Relaxed structures from a DFT study of Sb on Ga's site at the inversion domain boundary of the type IDB* on (10-10) in GaN (P63mc)

They can include metastable forms and reference structures, such as a clean host or a free molecule. Learned potentials proposed many of the starting structures, and made any amorphous part.

A guest at one site (Ga143N144Sb), relaxed in r2SCAN:
288
Lattice="9.551 0 0 0 10.3685 0 0 0 33.1744" pbc="T T T"
N 9.31 3.342 0.654
Ga 9.492 5.234 0.827
N 3.211 8.297 0.848
Ga 3.244 10.238 0.834
Ga 9.54 10.269 0.845
N 3.131 3.178 0.884
N 6.301 3.183 0.864
Ga 6.348 5.134 0.87
Ga 3.153 5.163 0.882
N 9.532 8.33 0.851
N 6.361 8.378 0.864
Ga 6.375 10.331 0.865
N 1.652 0.317 1.758
N 4.78 0.588 1.788
N 7.974 0.608 1.776
Ga 4.75 2.536 1.812
Ga 7.914 2.572 1.764
N 1.557 5.774 1.807
N 4.759 5.761 1.8
N 7.919 5.807 1.803
Ga 4.789 7.712 1.796
Ga 7.941 7.746 1.798
Ga 1.593 7.751 1.79
Sb 1.389 2.503 1.901
N 4.794 3.192 3.648
N 7.985 3.203 3.625
Ga 4.787 5.15 3.648
Ga 7.967 5.161 3.637
N 4.794 8.388 3.627
N 7.969 8.403 3.632
Ga 4.794 10.339 3.637
Ga 7.982 10.358 3.631
Ga 1.61 5.24 3.703
N 1.606 8.339 3.657
Ga 1.618 10.279 3.661
N 1.673 3.344 3.931
Ga 6.382 7.746 4.55
N 0.03 0.614 4.555
N 3.202 0.609 4.563
N 6.387 0.614 4.554
Ga 0.018 2.576 4.598
Ga 3.249 2.565 4.646
Ga 6.396 2.563 4.555
N 3.23 5.825 4.583
N 6.378 5.794 4.559
N 9.533 5.816 4.576
Ga 3.219 7.754 4.569
Ga 9.545 7.752 4.565
N 0 3.215 6.438
N 6.389 3.215 6.399
Ga 0.009 5.158 6.416
Ga 3.206 5.157 6.421
Ga 6.383 5.161 6.41
N 0.012 8.406 6.402
N 3.202 8.407 6.406
N 6.382 8.398 6.391
Ga 0.017 10.349 6.413
Ga 3.204 10.347 6.422
Ga 6.386 10.342 6.406
N 3.235 3.217 6.474
N 1.609 0.609 7.293
N 4.801 0.6 7.299
N 7.974 0.602 7.294
Ga 1.611 2.593 7.3
Ga 4.819 2.583 7.324
Ga 7.967 2.583 7.306
N 1.606 5.788 7.288
N 4.797 5.792 7.297
N 7.97 5.79 7.295
Ga 1.606 7.768 7.282
Ga 4.794 7.769 7.288
Ga 7.972 7.769 7.287
Ga 1.605 0.664 9.24
Ga 4.792 0.655 9.247
Ga 7.972 0.658 9.242
N 1.604 2.643 9.245
N 7.968 2.638 9.248
Ga 1.604 5.847 9.235
Ga 4.791 5.849 9.241
Ga 7.97 5.849 9.24
N 1.604 7.828 9.229
N 4.789 7.83 9.234
N 7.97 7.83 9.232
N 4.799 2.634 9.26
N 0.014 0.03 10.125
N 3.195 0.03 10.126
N 6.383 0.028 10.131
Ga 0.012 3.272 10.118
Ga 3.198 3.271 10.117
Ga 6.384 3.271 10.131
N 0.012 5.216 10.123
N 3.196 5.216 10.122
N 6.381 5.216 10.129
Ga 0.013 8.455 10.111
Ga 3.194 8.455 10.111
Ga 6.38 8.454 10.116
Ga 0.01 0.683 11.965
Ga 3.193 0.683 11.966
Ga 6.378 0.682 11.969
N 0.009 2.632 11.963
N 3.193 2.632 11.963
N 6.379 2.631 11.972
Ga 0.01 5.867 11.964
Ga 3.193 5.866 11.963
Ga 6.377 5.867 11.968
N 0.009 7.816 11.957
N 3.192 7.816 11.957
N 6.377 7.815 11.961
N 1.601 0.038 12.874
N 4.784 0.038 12.875
N 7.97 0.037 12.876
Ga 1.601 3.269 12.875
Ga 4.784 3.268 12.878
Ga 7.97 3.269 12.879
N 1.601 5.222 12.873
N 4.784 5.222 12.875
N 7.97 5.223 12.875
Ga 1.6 8.453 12.872
Ga 4.783 8.452 12.872
Ga 7.969 8.452 12.873
Ga 1.598 0.677 14.712
Ga 4.781 0.677 14.713
Ga 7.966 0.677 14.713
N 1.597 2.63 14.713
N 4.78 2.629 14.715
N 7.966 2.629 14.716
Ga 1.598 5.862 14.711
Ga 4.781 5.862 14.712
Ga 7.966 5.862 14.712
N 1.597 7.814 14.71
N 4.78 7.814 14.711
N 7.965 7.814 14.711
N 0.006 0.036 15.627
N 3.189 0.037 15.627
N 6.373 0.037 15.627
Ga 0.006 3.268 15.629
Ga 3.188 3.268 15.628
Ga 6.372 3.268 15.628
N 0.006 5.221 15.627
N 3.189 5.221 15.627
N 6.373 5.221 15.626
Ga 0.005 8.453 15.626
Ga 3.188 8.452 15.626
Ga 6.372 8.452 15.626
Ga 0.002 0.675 17.464
Ga 3.186 0.675 17.463
Ga 6.369 0.675 17.463
N 0.002 2.628 17.464
N 3.185 2.628 17.464
N 6.369 2.628 17.464
Ga 0.002 5.86 17.463
Ga 3.185 5.86 17.463
Ga 6.369 5.86 17.463
N 0.002 7.812 17.463
N 3.185 7.812 17.463
N 6.369 7.812 17.463
N 1.594 0.035 18.379
N 4.777 0.035 18.379
N 7.961 0.035 18.379
Ga 1.593 3.268 18.378
Ga 4.777 3.268 18.378
Ga 7.96 3.267 18.378
N 1.593 5.22 18.379
N 4.777 5.22 18.378
N 7.961 5.22 18.379
Ga 1.593 8.452 18.378
Ga 4.777 8.452 18.377
Ga 7.96 8.452 18.378
Ga 1.59 0.672 20.217
Ga 4.774 0.672 20.217
Ga 7.957 0.672 20.217
N 1.589 2.626 20.215
N 4.773 2.626 20.215
N 7.957 2.626 20.215
Ga 1.59 5.857 20.217
Ga 4.774 5.857 20.217
Ga 7.957 5.857 20.217
N 1.589 7.81 20.215
N 4.773 7.81 20.215
N 7.957 7.81 20.215
N 3.181 0.034 21.131
N 6.365 0.035 21.131
N 9.549 0.035 21.132
Ga 3.18 3.27 21.121
Ga 6.365 3.27 21.122
Ga 9.548 3.27 21.123
N 3.181 5.219 21.13
N 6.365 5.219 21.13
N 9.549 5.219 21.131
Ga 3.181 8.454 21.123
Ga 6.365 8.454 21.123
Ga 9.548 8.454 21.124
Ga 3.177 0.671 22.976
Ga 6.362 0.672 22.977
Ga 9.546 0.672 22.977
N 3.175 2.615 22.959
N 6.361 2.616 22.961
N 9.544 2.616 22.962
Ga 3.177 5.857 22.976
Ga 6.362 5.857 22.976
Ga 9.545 5.856 22.977
N 3.177 7.8 22.962
N 6.362 7.801 22.962
N 9.545 7.8 22.963
Ga 1.585 3.247 23.845
Ga 4.767 3.247 23.84
Ga 7.952 3.247 23.844
Ga 1.586 8.43 23.848
Ga 4.769 8.43 23.846
Ga 7.953 8.43 23.847
N 1.586 0.042 23.857
N 4.769 0.042 23.855
N 7.953 0.043 23.856
N 1.586 5.227 23.856
N 4.769 5.228 23.853
N 7.953 5.227 23.855
N 1.58 3.177 25.789
N 4.758 3.177 25.782
N 7.945 3.177 25.789
Ga 1.581 5.158 25.801
Ga 4.763 5.158 25.797
Ga 7.948 5.158 25.8
N 1.582 8.361 25.793
N 4.764 8.361 25.791
N 7.949 8.362 25.792
Ga 1.582 10.342 25.801
Ga 4.764 10.341 25.799
Ga 7.949 10.342 25.8
N 3.173 0.603 26.687
N 6.356 0.603 26.682
N 9.541 0.604 26.686
Ga 3.171 2.547 26.667
Ga 6.347 2.547 26.657
Ga 9.539 2.548 26.664
N 3.173 5.788 26.686
N 6.354 5.789 26.683
N 9.54 5.788 26.685
Ga 3.174 7.732 26.671
Ga 6.356 7.732 26.668
Ga 9.541 7.732 26.672
N 3.167 3.185 28.513
N 6.332 3.187 28.496
N 9.532 3.186 28.51
Ga 3.17 5.134 28.525
Ga 6.349 5.135 28.522
Ga 9.535 5.136 28.525
N 3.174 8.368 28.519
N 6.353 8.368 28.514
N 9.54 8.369 28.52
Ga 3.172 10.317 28.526
Ga 6.353 10.316 28.52
Ga 9.54 10.318 28.525
N 1.581 0.593 29.437
N 4.765 0.593 29.435
N 7.945 0.592 29.428
Ga 1.575 2.547 29.42
Ga 4.755 2.547 29.433
Ga 7.923 2.546 29.394
N 1.579 5.777 29.434
N 4.76 5.774 29.443
N 7.94 5.782 29.43
Ga 1.581 7.732 29.433
Ga 4.765 7.729 29.434
Ga 7.944 7.734 29.431
N 7.89 3.187 31.209
N 1.567 3.178 31.262
N 4.74 3.179 31.281
Ga 1.571 5.134 31.271
Ga 4.759 5.13 31.282
Ga 7.936 5.137 31.268
N 1.592 8.374 31.273
N 4.768 8.363 31.274
N 7.94 8.38 31.268
Ga 1.586 10.324 31.277
Ga 4.771 10.318 31.27
Ga 7.942 10.328 31.269
Ga 9.482 2.557 32.107
N 3.183 0.583 32.198
N 6.357 0.595 32.197
N 9.539 0.597 32.193
Ga 3.151 2.533 32.19
Ga 6.338 2.549 32.192
N 3.162 5.753 32.201
N 6.35 5.775 32.203
N 9.534 5.813 32.153
Ga 3.179 7.705 32.183
Ga 6.359 7.731 32.2
Ga 9.538 7.745 32.169

A guest at one site (Ga143N144Sb), relaxed in r2SCAN:
288
Lattice="9.551 0 0 0 10.3685 0 0 0 33.1744" pbc="T T T"
N 3.21 3.185 0.854
N 6.342 3.185 0.854
N 0 3.284 0.87
Ga 3.216 5.127 0.867
Ga 6.335 5.126 0.867
Ga 0 5.378 0.873
N 0 7.55 0.869
N 3.172 8.386 0.881
N 6.38 8.386 0.881
Sb 0 10.251 0.873
Ga 3.2 10.34 0.878
Ga 6.351 10.34 0.878
N 4.776 0.594 1.808
N 1.654 0.728 1.836
N 7.898 0.728 1.836
Ga 4.776 2.547 1.798
Ga 1.591 2.686 1.796
Ga 7.961 2.686 1.796
N 4.776 5.796 1.799
Ga 1.635 7.622 1.82
Ga 7.916 7.622 1.82
Ga 4.776 7.742 1.794
N 1.692 5.677 1.863
N 7.86 5.677 1.863
N 4.776 3.195 3.636
Ga 4.776 5.156 3.641
N 1.596 8.385 3.623
N 4.776 8.375 3.638
N 7.956 8.385 3.623
Ga 4.776 10.324 3.649
N 1.593 3.186 3.674
N 7.959 3.186 3.674
Ga 1.609 5.127 3.686
Ga 7.943 5.127 3.686
Ga 1.608 10.341 3.662
Ga 7.944 10.341 3.662
Ga 0 7.738 4.539
N 0 0.59 4.559
N 3.193 0.597 4.572
N 6.358 0.597 4.572
Ga 0 2.541 4.564
Ga 3.191 2.548 4.559
Ga 6.361 2.548 4.559
N 0 5.79 4.566
N 3.197 5.788 4.587
N 6.355 5.788 4.587
Ga 3.185 7.733 4.555
Ga 6.367 7.733 4.555
N 0 3.201 6.401
N 3.188 3.2 6.4
N 6.364 3.2 6.4
Ga 0 5.148 6.412
Ga 3.19 5.145 6.423
Ga 6.361 5.145 6.423
N 0 8.383 6.387
N 3.184 8.386 6.396
N 6.367 8.386 6.396
Ga 0 10.326 6.413
Ga 3.186 10.328 6.42
Ga 6.365 10.328 6.42
N 1.591 0.59 7.29
N 4.776 0.589 7.298
N 7.961 0.59 7.29
Ga 1.593 2.573 7.284
Ga 4.776 2.57 7.289
Ga 7.959 2.573 7.284
N 1.592 5.772 7.295
N 4.776 5.773 7.309
N 7.959 5.772 7.295
Ga 1.591 7.752 7.279
Ga 4.776 7.753 7.285
Ga 7.961 7.752 7.279
Ga 1.592 0.658 9.237
Ga 4.776 0.657 9.243
Ga 7.96 0.658 9.237
N 1.593 2.639 9.229
N 4.776 2.638 9.233
N 7.959 2.639 9.229
Ga 1.592 5.843 9.239
Ga 4.776 5.844 9.247
Ga 7.96 5.843 9.239
N 1.592 7.824 9.226
N 4.776 7.826 9.231
N 7.96 7.824 9.226
N 0 0.027 10.122
N 3.182 0.028 10.124
N 6.369 0.028 10.124
Ga 0 3.267 10.108
Ga 3.184 3.268 10.11
Ga 6.368 3.268 10.11
N 0 5.212 10.124
N 3.182 5.212 10.127
N 6.369 5.212 10.127
Ga 0 8.452 10.107
Ga 3.183 8.452 10.108
Ga 6.369 8.452 10.108
Ga 0 0.68 11.962
Ga 3.183 0.68 11.963
Ga 6.368 0.68 11.963
N 0 2.629 11.954
N 3.184 2.629 11.956
N 6.368 2.629 11.956
Ga 0 5.864 11.963
Ga 3.183 5.864 11.965
Ga 6.369 5.864 11.965
N 0 7.814 11.954
N 3.183 7.814 11.955
N 6.368 7.814 11.955
N 1.592 0.036 12.872
N 4.776 0.036 12.872
N 7.96 0.036 12.872
Ga 1.592 3.266 12.87
Ga 4.776 3.266 12.87
Ga 7.96 3.266 12.87
N 1.591 5.22 12.873
N 4.776 5.22 12.873
N 7.96 5.22 12.873
Ga 1.592 8.45 12.869
Ga 4.776 8.45 12.869
Ga 7.96 8.45 12.869
Ga 1.592 0.676 14.71
Ga 4.776 0.676 14.71
Ga 7.96 0.676 14.71
N 1.592 2.628 14.709
N 4.776 2.628 14.709
N 7.96 2.628 14.709
Ga 1.592 5.86 14.71
Ga 4.776 5.86 14.71
Ga 7.96 5.86 14.71
N 1.592 7.813 14.708
N 4.776 7.813 14.708
N 7.96 7.813 14.708
N 0 0.036 15.625
N 3.184 0.036 15.625
N 6.368 0.036 15.625
Ga 0 3.267 15.625
Ga 3.184 3.267 15.625
Ga 6.368 3.267 15.625
N 0 5.22 15.625
N 3.184 5.22 15.625
N 6.368 5.22 15.625
Ga 0 8.451 15.625
Ga 3.184 8.451 15.624
Ga 6.368 8.451 15.624
Ga 0 0.675 17.462
Ga 3.184 0.675 17.462
Ga 6.368 0.675 17.462
N 0 2.627 17.461
N 3.184 2.628 17.461
N 6.368 2.628 17.461
Ga 0 5.859 17.462
Ga 3.184 5.859 17.462
Ga 6.368 5.859 17.462
N 0 7.812 17.462
N 3.184 7.812 17.462
N 6.368 7.812 17.462
N 1.592 0.036 18.378
N 4.776 0.036 18.378
N 7.959 0.036 18.378
Ga 1.592 3.267 18.377
Ga 4.776 3.267 18.377
Ga 7.96 3.267 18.377
N 1.592 5.22 18.377
N 4.776 5.22 18.377
N 7.96 5.22 18.377
Ga 1.592 8.452 18.377
Ga 4.776 8.452 18.377
Ga 7.959 8.452 18.377
Ga 1.592 0.673 20.217
Ga 4.776 0.673 20.217
Ga 7.96 0.673 20.217
N 1.592 2.627 20.214
N 4.776 2.627 20.214
N 7.96 2.627 20.214
Ga 1.592 5.857 20.216
Ga 4.776 5.857 20.216
Ga 7.96 5.857 20.216
N 1.592 7.811 20.215
N 4.776 7.811 20.215
N 7.96 7.811 20.215
N 0 0.036 21.132
N 3.184 0.036 21.131
N 6.368 0.036 21.131
Ga 0 3.271 21.124
Ga 3.183 3.271 21.123
Ga 6.368 3.271 21.123
N 0 5.22 21.131
N 3.183 5.22 21.129
N 6.368 5.22 21.129
Ga 0 8.455 21.125
Ga 3.184 8.455 21.124
Ga 6.368 8.455 21.124
Ga 0 0.674 22.978
Ga 3.183 0.674 22.977
Ga 6.368 0.674 22.977
N 0 2.618 22.963
N 3.183 2.618 22.962
N 6.369 2.618 22.962
Ga 0 5.858 22.977
Ga 3.183 5.858 22.975
Ga 6.368 5.858 22.975
N 0 7.803 22.965
N 3.183 7.803 22.964
N 6.368 7.803 22.964
Ga 1.592 3.249 23.848
Ga 4.776 3.248 23.844
Ga 7.96 3.249 23.848
N 4.776 5.228 23.849
Ga 4.776 8.432 23.849
N 1.592 0.045 23.858
N 4.776 0.045 23.855
N 7.959 0.045 23.858
N 1.592 5.229 23.855
N 7.959 5.23 23.855
Ga 1.592 8.433 23.851
Ga 7.959 8.433 23.851
N 1.592 3.183 25.793
N 4.776 3.183 25.788
N 7.96 3.183 25.793
Ga 1.592 5.165 25.8
Ga 4.776 5.165 25.792
Ga 7.959 5.165 25.8
N 1.592 8.368 25.797
N 4.776 8.369 25.794
N 7.959 8.368 25.797
Ga 1.592 10.349 25.802
Ga 4.776 10.349 25.799
Ga 7.959 10.349 25.802
N 0 0.612 26.687
N 3.186 0.611 26.686
N 6.366 0.611 26.686
Ga 0 2.557 26.675
Ga 3.186 2.555 26.67
Ga 6.366 2.555 26.67
N 0 5.794 26.685
N 3.188 5.796 26.678
N 6.364 5.796 26.678
Ga 0 7.737 26.675
Ga 3.185 7.739 26.675
Ga 6.366 7.739 26.675
N 0 3.194 28.523
N 3.187 3.192 28.514
N 6.365 3.192 28.514
Ga 0 5.147 28.529
Ga 3.19 5.142 28.516
Ga 6.361 5.142 28.516
N 0 8.376 28.523
N 3.188 8.378 28.524
N 6.364 8.378 28.524
Ga 0 10.323 28.523
Ga 3.19 10.326 28.524
Ga 6.361 10.326 28.524
N 1.595 0.599 29.429
N 4.776 0.602 29.446
N 7.956 0.599 29.429
Ga 1.596 2.553 29.431
Ga 4.776 2.559 29.437
Ga 7.956 2.553 29.431
N 1.605 5.792 29.416
N 4.776 5.784 29.439
N 7.946 5.792 29.416
Ga 1.595 7.743 29.437
Ga 4.776 7.737 29.445
Ga 7.956 7.743 29.437
Ga 1.621 5.126 31.245
Ga 7.931 5.126 31.245
N 1.623 3.187 31.262
N 4.776 3.193 31.276
N 7.929 3.187 31.262
Ga 4.776 5.151 31.283
N 1.581 8.386 31.287
N 4.776 8.374 31.289
N 7.971 8.386 31.287
Ga 1.601 10.341 31.26
Ga 4.776 10.323 31.283
Ga 7.951 10.341 31.26
N 0 0.729 32.129
N 0 5.679 32.078
N 3.183 0.592 32.208
N 6.368 0.592 32.208
Ga 3.192 2.549 32.199
Ga 6.36 2.549 32.199
Ga 0 2.687 32.201
N 3.184 5.791 32.204
N 6.368 5.791 32.204
Ga 0 7.625 32.152
Ga 3.176 7.743 32.211
Ga 6.376 7.743 32.211

A guest at one site (Ga143N144Sb), relaxed in r2SCAN:
288
Lattice="9.551 0 0 0 10.3685 0 0 0 33.1744" pbc="T T T"
Sb 0.204 10.275 0.766
N 0.035 3.182 0.86
N 3.225 3.213 0.863
N 6.384 3.166 0.866
Ga 6.354 5.117 0.87
Ga 3.203 5.153 0.868
Ga 9.55 5.158 0.877
N 9.489 8.085 0.909
N 3.169 8.382 0.892
N 6.362 8.362 0.879
Ga 3.229 10.346 0.902
Ga 6.393 10.311 0.855
N 4.842 0.588 1.804
N 8.012 0.584 1.782
Ga 4.795 2.539 1.796
Ga 1.652 2.641 1.839
Ga 7.99 2.568 1.784
N 1.612 5.735 1.817
N 7.93 5.701 1.82
N 4.782 5.783 1.804
Ga 7.897 7.641 1.832
Ga 1.603 7.674 1.821
Ga 4.768 7.736 1.801
N 1.831 0.749 2.011
N 4.793 3.181 3.638
N 7.981 3.158 3.64
Ga 4.784 5.138 3.643
N 1.604 8.372 3.647
N 4.786 8.369 3.644
N 7.96 8.357 3.643
N 1.609 3.219 3.689
Ga 7.964 5.111 3.66
Ga 1.605 5.152 3.674
Ga 1.661 10.333 3.735
Ga 4.805 10.324 3.651
Ga 7.993 10.308 3.653
N 0.025 0.584 4.579
N 3.252 0.592 4.633
N 6.404 0.584 4.561
Ga 0.021 2.536 4.564
Ga 3.207 2.539 4.567
Ga 6.383 2.532 4.553
N 0 5.779 4.568
N 3.203 5.785 4.574
N 6.375 5.768 4.569
Ga 0.006 7.726 4.557
Ga 3.2 7.73 4.565
Ga 6.372 7.719 4.565
N 0.013 3.192 6.403
N 3.204 3.196 6.408
N 6.383 3.188 6.394
Ga 0.011 5.137 6.416
Ga 3.199 5.139 6.419
Ga 6.378 5.134 6.416
N 0.011 8.377 6.399
N 3.198 8.375 6.408
N 6.379 8.376 6.401
Ga 0.018 10.32 6.429
Ga 6.39 10.32 6.416
Ga 3.22 10.319 6.455
N 1.611 0.582 7.304
N 4.812 0.582 7.317
N 7.977 0.581 7.301
Ga 1.609 2.565 7.288
Ga 4.794 2.562 7.292
Ga 7.973 2.562 7.287
N 1.603 5.766 7.294
N 4.79 5.764 7.3
N 7.969 5.764 7.295
Ga 1.603 7.746 7.286
Ga 4.79 7.744 7.291
Ga 7.971 7.745 7.286
Ga 1.603 0.655 9.247
Ga 7.971 0.652 9.245
N 1.602 2.635 9.234
N 4.787 2.636 9.237
N 7.968 2.633 9.233
Ga 1.601 5.836 9.24
Ga 4.786 5.835 9.245
Ga 7.968 5.836 9.241
N 1.601 7.817 9.231
N 4.786 7.816 9.235
N 7.969 7.817 9.23
Ga 4.795 0.655 9.255
N 0.011 0.022 10.129
N 3.196 0.023 10.129
N 6.383 0.021 10.135
Ga 0.009 3.263 10.112
Ga 3.193 3.264 10.113
Ga 6.378 3.263 10.115
N 0.009 5.207 10.126
N 3.192 5.207 10.127
N 6.378 5.207 10.128
Ga 0.01 8.446 10.111
Ga 3.193 8.447 10.111
Ga 6.378 8.446 10.113
Ga 0.007 0.676 11.968
Ga 3.191 0.676 11.968
Ga 6.377 0.676 11.971
N 0.006 2.626 11.958
N 3.19 2.626 11.959
N 6.375 2.625 11.96
Ga 0.007 5.861 11.965
Ga 3.19 5.861 11.966
Ga 6.375 5.861 11.967
N 0.006 7.81 11.957
N 3.19 7.81 11.957
N 6.374 7.809 11.959
N 1.599 0.033 12.875
N 4.783 0.033 12.876
N 7.968 0.032 12.878
Ga 1.598 3.263 12.872
Ga 4.782 3.263 12.873
Ga 7.966 3.264 12.874
N 1.598 5.217 12.874
N 4.782 5.217 12.875
N 7.966 5.217 12.875
Ga 1.598 8.448 12.872
Ga 4.782 8.448 12.872
Ga 7.966 8.447 12.873
Ga 1.595 0.674 14.712
Ga 4.779 0.674 14.713
Ga 7.963 0.674 14.714
N 1.594 2.627 14.711
N 4.778 2.627 14.711
N 7.962 2.627 14.712
Ga 1.595 5.859 14.712
Ga 4.779 5.859 14.712
Ga 7.963 5.859 14.712
N 1.594 7.811 14.71
N 4.778 7.811 14.711
N 7.962 7.811 14.711
N 0.004 0.035 15.627
N 3.187 0.035 15.627
N 6.371 0.035 15.627
Ga 0.003 3.267 15.627
Ga 3.186 3.266 15.627
Ga 6.37 3.266 15.627
N 0.003 5.219 15.627
N 3.186 5.219 15.627
N 6.37 5.219 15.627
Ga 0.003 8.45 15.626
Ga 3.186 8.45 15.626
Ga 6.37 8.45 15.626
Ga -0.001 0.675 17.463
Ga 3.183 0.675 17.463
Ga 6.367 0.675 17.463
N 3.182 2.628 17.463
N 6.366 2.628 17.463
N 9.55 2.628 17.463
Ga -0.001 5.86 17.463
Ga 3.183 5.86 17.463
Ga 6.367 5.86 17.463
N 3.182 7.812 17.463
N 6.366 7.812 17.463
N 9.55 7.812 17.463
N 1.591 0.037 18.377
N 4.775 0.037 18.377
N 7.958 0.037 18.377
Ga 1.59 3.269 18.378
Ga 4.774 3.269 18.378
Ga 7.958 3.269 18.378
N 1.591 5.221 18.379
N 4.774 5.221 18.379
N 7.958 5.221 18.379
Ga 1.59 8.453 18.377
Ga 4.774 8.453 18.377
Ga 7.958 8.453 18.378
Ga 1.586 0.676 20.215
Ga 4.771 0.676 20.215
Ga 7.955 0.676 20.215
N 1.586 2.63 20.215
N 4.77 2.629 20.215
N 7.954 2.63 20.215
Ga 1.587 5.86 20.217
Ga 4.771 5.86 20.217
Ga 7.955 5.86 20.217
N 1.586 7.814 20.214
N 4.77 7.814 20.215
N 7.954 7.814 20.215
N 3.178 0.039 21.126
N 6.363 0.039 21.127
N 9.546 0.039 21.129
Ga 3.178 3.274 21.123
Ga 6.362 3.274 21.124
Ga 9.546 3.274 21.125
N 3.178 5.223 21.13
N 6.363 5.223 21.131
N 9.546 5.223 21.132
Ga 3.177 8.458 21.122
Ga 6.362 8.458 21.123
Ga 9.545 8.458 21.124
Ga 3.173 0.679 22.97
Ga 6.36 0.678 22.972
Ga 9.542 0.679 22.975
N 3.174 2.623 22.963
N 6.359 2.623 22.963
N 9.542 2.623 22.964
Ga 3.174 5.862 22.976
Ga 6.36 5.862 22.976
Ga 9.543 5.863 22.978
N 3.173 7.806 22.961
N 6.36 7.806 22.962
N 9.542 7.807 22.964
N 4.765 0.046 23.84
Ga 1.583 3.255 23.85
Ga 4.766 3.255 23.846
Ga 7.95 3.254 23.85
Ga 1.583 8.437 23.848
Ga 4.766 8.434 23.843
Ga 7.95 8.438 23.848
N 1.583 0.049 23.851
N 7.95 0.049 23.851
N 1.583 5.236 23.857
N 4.767 5.236 23.853
N 7.951 5.235 23.857
N 1.579 3.193 25.795
N 4.761 3.194 25.789
N 7.946 3.192 25.795
Ga 1.579 5.172 25.803
Ga 4.762 5.172 25.798
Ga 7.947 5.172 25.803
N 1.578 8.376 25.794
N 4.76 8.374 25.788
N 7.944 8.376 25.794
Ga 1.579 10.358 25.795
Ga 4.757 10.357 25.78
Ga 7.944 10.358 25.795
N 3.174 0.62 26.671
N 6.342 0.621 26.66
N 9.538 0.621 26.674
Ga 3.172 2.564 26.671
Ga 6.351 2.565 26.668
Ga 9.538 2.565 26.674
N 3.172 5.803 26.687
N 6.353 5.803 26.685
N 9.538 5.804 26.689
Ga 3.17 7.747 26.673
Ga 6.35 7.745 26.67
Ga 9.537 7.748 26.674
N 3.173 3.205 28.515
N 6.347 3.205 28.513
N 9.537 3.203 28.523
Ga 3.171 5.153 28.527
Ga 6.349 5.153 28.525
Ga 9.537 5.153 28.531
N 3.17 8.385 28.521
N 6.342 8.384 28.517
N 9.534 8.391 28.52
Ga 3.175 10.334 28.508
Ga 6.327 10.333 28.492
Ga 9.533 10.342 28.513
N 1.592 0.61 29.401
N 4.755 0.611 29.438
N 7.91 0.611 29.368
Ga 1.583 2.564 29.431
Ga 4.761 2.567 29.437
Ga 7.938 2.563 29.427
N 1.58 5.803 29.436
N 4.761 5.795 29.447
N 7.941 5.804 29.432
Ga 4.757 7.748 29.444
Ga 1.575 7.755 29.437
Ga 7.939 7.754 29.429
Ga 7.896 10.343 31.193
Ga 1.574 10.353 31.239
N 1.61 3.222 31.264
N 4.765 3.2 31.281
N 7.913 3.23 31.258
Ga 1.599 5.16 31.271
Ga 4.761 5.155 31.286
Ga 7.924 5.162 31.267
N 1.561 8.389 31.287
N 4.756 8.388 31.288
N 7.941 8.383 31.28
Ga 4.748 10.34 31.28
N 9.471 0.751 31.918
Ga 9.533 2.646 32.141
N 3.159 0.608 32.217
N 6.349 0.597 32.194
Ga 3.177 2.565 32.205
Ga 6.356 2.553 32.194
N 9.537 5.742 32.184
N 3.174 5.809 32.21
N 6.349 5.792 32.215
Ga 6.349 7.743 32.207
Ga 9.525 7.681 32.183
Ga 3.161 7.762 32.213
